Relaxed structures from a DFT study of Hf on In's site next to a vacancy of Ga in InGaZnO4 (P2/m)

They can include metastable forms and reference structures, such as a clean host or a free molecule. Learned potentials proposed many of the starting structures, and made any amorphous part.

A periodic cell (Ga23HfIn23O96Zn24, charge -1, net moment 1 μB), relaxed in HSEsol:
167
Lattice="-9.4319 3.2695 -8.5301 -1.9852 -9.8084 8.5301 -7.6937 6.5389 8.5301" pbc="T T T"
O -11.355 4.896 -5.395
O -8.526 3.26 -5.248
In -10.413 -0.007 -4.257
In -10.415 3.269 -4.269
In -7.564 1.624 -4.239
O -12.303 3.274 -3.275
O -6.609 -0.025 -3.24
O -9.459 -1.644 -3.125
O -9.485 1.631 -3.148
Zn -12.343 -0.008 -1.276
Zn -6.641 -0.003 -1.274
Zn -12.357 3.251 -1.305
Zn -6.636 3.275 -1.275
Zn -12.358 6.522 -1.305
Ga -9.467 -1.647 -1.197
Ga -9.488 1.634 -1.222
Ga -3.771 1.643 -1.215
Ga -9.483 4.915 -1.22
Ga -15.208 8.156 -1.249
O -10.379 -3.283 -1.018
O -10.374 -0.005 -1.021
O -4.679 0.008 -1.021
O -13.387 1.623 -0.99
O -10.391 3.271 -1.026
O -7.661 1.637 -0.913
O -13.367 4.875 -0.921
O -7.618 -1.679 -0.837
O -9.682 -4.901 0.842
O -9.483 -1.601 0.918
O -3.741 -1.615 0.914
O -9.48 1.644 0.928
O -3.762 1.641 0.92
O -15.199 4.872 0.903
O -9.471 4.915 0.891
O -15.158 8.139 0.916
O -12.439 -3.253 1.023
O -12.456 0.002 0.996
O -1.006 -0.011 1.033
O -6.729 0.06 1.022
O -12.455 3.235 1.019
O -6.729 3.292 1.002
O -12.455 6.486 1.012
Ga -13.364 -1.63 1.247
Ga -7.639 -1.57 1.221
Ga -1.92 -1.635 1.236
Ga -7.646 1.667 1.23
Ga -13.359 4.876 1.206
Zn -10.462 -6.615 1.329
Zn -4.755 -3.279 1.251
Zn -10.482 -3.203 1.35
Zn -10.5 0.022 1.333
Zn -4.775 -0.001 1.318
Ga -13.372 1.62 1.258
Zn -10.49 3.285 1.28
Zn -16.186 6.522 1.295
O -6.619 -3.017 1.595
O -13.355 4.905 3.137
O -7.667 4.902 3.124
O -13.342 -1.63 3.167
O -1.928 -1.636 3.164
O -7.756 -1.505 3.204
O -13.36 1.62 3.175
O -7.65 1.654 3.156
O -10.529 3.29 3.247
O -13.359 8.147 3.186
O -7.668 -4.936 3.274
O -10.512 -3.265 3.294
O -4.717 -3.305 3.289
O -10.562 0.017 3.295
O -4.83 -0.013 3.286
O -16.223 3.248 3.289
O -4.815 3.277 3.269
O -16.227 6.533 3.271
O -10.536 6.543 3.259
Hf -6.737 -3.267 3.754
In -3.847 1.631 4.242
In -12.412 3.274 4.238
In -6.71 3.28 4.249
In -6.711 -6.533 4.265
In -9.532 -4.909 4.298
In -3.829 -4.919 4.328
In -12.408 -3.273 4.26
In -15.265 -1.633 4.321
In -9.589 -1.601 4.339
In -3.837 -1.642 4.299
In -12.428 0.005 4.345
In -6.717 0.025 4.327
In -9.571 1.657 4.259
In -15.26 4.897 4.253
In -9.565 4.915 4.258
In -12.414 6.536 4.282
In -15.267 1.615 4.369
O -14.286 -3.305 5.245
O -8.466 -3.22 5.168
O -14.272 3.3 5.244
O -8.6 -6.572 5.302
O -2.863 -6.556 5.286
O -5.788 -4.809 5.303
O -2.845 -3.271 5.284
O -5.823 -1.732 5.268
O -14.293 -0.027 5.315
O -8.616 0.06 5.299
O -17.246 1.622 5.333
O -8.596 3.287 5.251
O -5.754 -8.173 5.39
O -11.456 -4.908 5.38
O -11.47 -1.66 5.394
O -5.754 1.65 5.376
O -11.462 1.687 5.384
O -11.473 4.902 5.389
Zn -8.589 -3.261 7.126
Ga -5.764 -4.88 7.216
Ga -5.773 -1.668 7.206
Zn -14.339 3.233 7.205
Zn -8.63 3.273 7.215
Zn -8.613 6.535 7.218
Zn -2.908 -6.541 7.253
Ga -11.469 -1.629 7.338
Zn -8.628 0.009 7.262
Ga -17.148 1.626 7.25
Ga -11.466 1.638 7.318
Ga -5.765 1.62 7.308
Ga -11.47 4.911 7.322
Zn -14.362 0.003 7.424
O -12.327 0.013 7.415
O -6.652 -0.031 7.43
O -15.356 1.661 7.357
O -6.646 -6.518 7.483
O -12.383 -3.269 7.5
O -6.667 -3.274 7.531
O -15.393 -1.702 7.48
O -18.078 -0.002 7.505
O -6.683 3.251 7.504
O -3.918 -8.183 7.633
O -9.622 -4.868 7.589
O -3.944 -4.912 7.577
O -9.613 -1.658 7.586
O -9.631 1.655 7.631
O -12.399 3.277 7.558
O -9.631 4.906 7.606
O -11.433 -1.636 9.421
O -5.746 -1.635 9.441
O -14.284 -0.254 9.413
O -11.448 1.614 9.45
O -5.743 -4.901 9.458
O -8.703 -0.001 9.536
O -8.701 -3.264 9.585
O -8.716 3.271 9.578
Ga -3.903 -8.178 9.74
Ga -9.622 -4.879 9.728
Ga -9.611 -1.641 9.735
Zn -6.746 -6.52 9.832
Zn -6.741 -3.269 9.835
Zn -12.486 -3.247 9.812
Ga -15.304 -1.662 9.782
Ga -9.621 1.634 9.76
Zn -12.491 0.001 9.87
Zn -6.751 -0.034 9.859
O -9.646 -1.622 11.66
O -9.61 1.625 11.693
O -6.78 -3.27 11.814
O -12.492 0.002 11.837
In -8.699 -3.272 12.735
In -11.543 -1.636 12.794
In -8.686 -0.003 12.788
O -10.577 -3.268 13.78
O -7.802 -4.902 13.878

A periodic cell (Ga23HfIn23O96Zn24, charge -2), relaxed in HSEsol:
167
Lattice="-9.4319 3.2695 -8.5301 -1.9852 -9.8084 8.5301 -7.6937 6.5389 8.5301" pbc="T T T"
O -11.354 4.895 -5.406
O -8.529 3.261 -5.264
In -10.409 -0.002 -4.275
In -7.563 1.633 -4.269
In -10.409 3.273 -4.29
O -6.609 -0.009 -3.252
O -12.296 3.277 -3.283
O -9.482 1.641 -3.159
O -9.441 -1.592 -3.144
Zn -12.347 -0.001 -1.281
Zn -6.641 0.002 -1.287
Zn -12.359 3.247 -1.31
Zn -6.637 3.283 -1.292
Zn -12.358 6.517 -1.318
Ga -15.212 8.13 -1.265
Ga -9.473 -1.618 -1.208
Ga -9.488 1.648 -1.237
Ga -3.766 1.643 -1.217
Ga -9.478 4.921 -1.236
O -10.397 -3.199 -1.128
O -10.381 0.023 -1.02
O -4.68 0.007 -1.03
O -13.389 1.626 -1.026
O -10.393 3.282 -1.028
O -7.661 1.645 -0.919
O -13.37 4.87 -0.921
O -7.618 -1.666 -0.841
O -9.705 -4.899 0.75
O -9.49 -1.599 0.915
O -3.743 -1.613 0.908
O -3.758 1.638 0.906
O -9.48 1.65 0.928
O -15.207 4.851 0.911
O -9.469 4.917 0.891
O -15.164 8.14 0.917
O -12.455 -3.244 1.014
O -12.466 0.017 1.003
O -1.021 -0.021 1.024
O -6.73 0.064 1.016
O -12.462 3.228 1.022
O -6.731 3.296 1.002
O -12.458 6.484 1.007
Zn -4.746 -3.278 1.247
Ga -13.367 -1.628 1.233
Ga -7.651 -1.567 1.212
Ga -1.919 -1.635 1.229
Ga -7.647 1.67 1.222
Ga -13.364 4.875 1.201
Zn -10.421 -6.536 1.289
Zn -10.446 -3.284 1.311
Zn -10.502 0.016 1.32
Zn -4.775 0 1.312
Ga -13.382 1.622 1.309
Zn -10.492 3.288 1.275
Zn -16.183 6.527 1.278
O -6.61 -3.003 1.581
O -7.65 1.65 3.15
O -13.356 4.907 3.13
O -7.664 4.909 3.127
O -13.343 -1.628 3.158
O -1.934 -1.639 3.16
O -7.755 -1.501 3.195
O -13.378 1.623 3.21
O -10.534 3.289 3.243
O -4.808 3.263 3.246
O -10.544 6.541 3.249
O -13.351 8.154 3.172
O -7.635 -4.935 3.281
O -10.516 -3.256 3.28
O -4.711 -3.304 3.282
O -10.564 0.024 3.287
O -4.828 -0.019 3.28
O -16.225 3.223 3.344
O -16.221 6.538 3.253
Hf -6.731 -3.261 3.745
In -9.526 -4.906 4.244
In -12.404 -3.273 4.241
In -3.842 1.627 4.228
In -12.418 3.273 4.238
In -6.707 3.272 4.228
In -15.261 4.903 4.245
In -6.706 -6.533 4.266
In -3.829 -4.921 4.315
In -15.263 -1.64 4.295
In -9.593 -1.604 4.32
In -3.834 -1.644 4.305
In -12.43 0.006 4.334
In -6.717 0.021 4.326
In -9.572 1.655 4.256
In -9.569 4.912 4.252
In -12.417 6.539 4.271
In -15.307 1.614 4.558
O -14.281 -3.312 5.234
O -8.467 -3.221 5.152
O -8.594 3.282 5.242
O -8.603 -6.564 5.288
O -2.9 -6.552 5.286
O -5.779 -4.809 5.303
O -2.84 -3.275 5.277
O -5.825 -1.739 5.257
O -14.27 -0.074 5.327
O -8.62 0.056 5.292
O -14.253 3.339 5.264
O -5.761 -8.172 5.387
O -11.45 -4.904 5.369
O -11.468 -1.658 5.388
O -17.312 1.616 5.394
O -5.748 1.643 5.366
O -11.459 1.686 5.386
O -11.479 4.902 5.383
Zn -8.588 -3.26 7.11
Ga -5.768 -4.871 7.211
Ga -5.773 -1.672 7.206
O -15.367 1.65 7.17
Zn -14.349 3.235 7.231
Zn -8.63 3.265 7.207
Zn -8.609 6.522 7.229
Zn -2.903 -6.528 7.267
Ga -11.462 -1.628 7.331
Zn -8.625 0 7.261
Ga -11.461 1.636 7.318
Ga -5.768 1.602 7.302
Ga -11.475 4.907 7.315
O -18.098 -0.083 7.415
Zn -14.373 -0.001 7.418
O -12.32 0.012 7.423
O -6.654 -0.04 7.404
Ga -17.191 1.628 7.424
O -6.646 -6.513 7.483
O -12.381 -3.268 7.496
O -6.673 -3.271 7.521
O -15.397 -1.72 7.487
O -6.686 3.223 7.504
O -3.915 -8.183 7.618
O -9.621 -4.863 7.589
O -3.954 -4.896 7.587
O -9.611 -1.662 7.58
O -9.627 1.646 7.629
O -12.401 3.27 7.562
O -9.64 4.886 7.595
O -11.424 -1.641 9.421
O -5.743 -1.631 9.433
O -14.28 -0.255 9.389
O -5.756 -4.882 9.473
O -8.691 -0.009 9.535
O -11.439 1.612 9.454
O -8.693 -3.261 9.588
O -8.72 3.264 9.58
Ga -3.887 -8.179 9.721
Ga -9.619 -4.872 9.733
Zn -6.741 -6.52 9.81
Zn -12.49 -3.246 9.804
Ga -15.316 -1.657 9.76
Ga -9.606 -1.643 9.759
Ga -9.613 1.624 9.769
Zn -6.74 -3.252 9.886
Zn -12.49 -0.004 9.858
Zn -6.749 -0.047 9.924
O -9.646 -1.622 11.675
O -9.602 1.611 11.698
O -12.497 -0.001 11.823
O -6.779 -3.241 11.861
In -8.702 -3.27 12.795
In -11.545 -1.637 12.788
In -8.689 -0.005 12.862
O -10.609 -3.277 13.777
O -7.781 -4.947 13.854
